Relaxed structures: Ni(001) on ZrN(001) (rock salt structure)

The metal film is strained to fit the substrate, and the learned potential PET-MAD placed it. DFT then relaxed the substrate's upper half and the film's two nearest planes, with the rest of the film rigid.

The substrate's slab alone (20 N and 20 Zr atoms), relaxed in r2SCAN+rVV10:
40
Lattice="3.2365 6.4731 0 -6.4731 3.2365 0 0 0 25.5827" pbc="T T F"
N 0 0 5.5
N -3.236 3.236 5.5
N 0 3.236 5.5
N -3.236 6.473 5.5
N 0 6.473 5.5
Zr -1.618 1.618 5.649
Zr -4.855 4.854 5.649
Zr -1.618 4.855 5.649
Zr 1.618 4.855 5.649
Zr -1.618 8.091 5.649
Zr 0 0 7.828
N -1.618 1.618 7.828
Zr -3.236 3.236 7.828
Zr 0 3.237 7.828
N -4.855 4.855 7.828
N -1.618 4.855 7.828
N 1.618 4.855 7.828
Zr -3.236 6.473 7.828
Zr 0 6.473 7.828
N -1.618 8.091 7.828
Zr -1.619 1.617 10.101
N -3.237 3.236 10.148
N -0.001 3.236 10.148
Zr -4.856 4.854 10.101
Zr -1.619 4.854 10.101
Zr 1.617 4.854 10.101
N -3.237 6.472 10.148
N -0.001 6.472 10.148
N 3.236 6.472 10.148
Zr -1.619 8.091 10.101
Zr -3.237 3.235 12.305
Zr -0.001 3.235 12.305
Zr -3.237 6.472 12.305
Zr -0.001 6.472 12.305
Zr 3.236 6.472 12.305
N -1.619 1.617 12.45
N -4.856 4.853 12.45
N -1.619 4.853 12.45
N 1.617 4.853 12.45
N -1.619 8.09 12.45

The strained film alone (36 Ni atoms), relaxed in r2SCAN+rVV10:
36
Lattice="3.2365 6.4731 0 -6.4731 3.2365 0 0 0 25.5827" pbc="T T F"
Ni -1.218 0.805 14.66
Ni -3.375 1.883 14.66
Ni -5.533 2.962 14.66
Ni -0.139 2.962 14.66
Ni -2.297 4.041 14.66
Ni -4.454 5.12 14.66
Ni 0.94 5.12 14.66
Ni -1.218 6.199 14.66
Ni -3.375 7.278 14.66
Ni 0.401 1.344 16.368
Ni -1.757 2.423 16.368
Ni -3.915 3.502 16.368
Ni 1.479 3.502 16.368
Ni -0.678 4.581 16.368
Ni -2.836 5.659 16.368
Ni 2.558 5.659 16.368
Ni 0.401 6.738 16.368
Ni -1.757 7.817 16.368
Ni -1.218 0.804 18.161
Ni -3.376 1.883 18.161
Ni -5.534 2.962 18.161
Ni -0.139 2.962 18.161
Ni -2.297 4.04 18.161
Ni -4.455 5.119 18.161
Ni 0.939 5.119 18.161
Ni -1.218 6.198 18.161
Ni -3.376 7.277 18.161
Ni 0.4 1.343 19.894
Ni -1.758 2.422 19.894
Ni -3.915 3.501 19.894
Ni 1.479 3.501 19.894
Ni -0.679 4.58 19.894
Ni -2.837 5.659 19.894
Ni 2.558 5.659 19.894
Ni 0.4 6.738 19.894
Ni -1.758 7.816 19.894
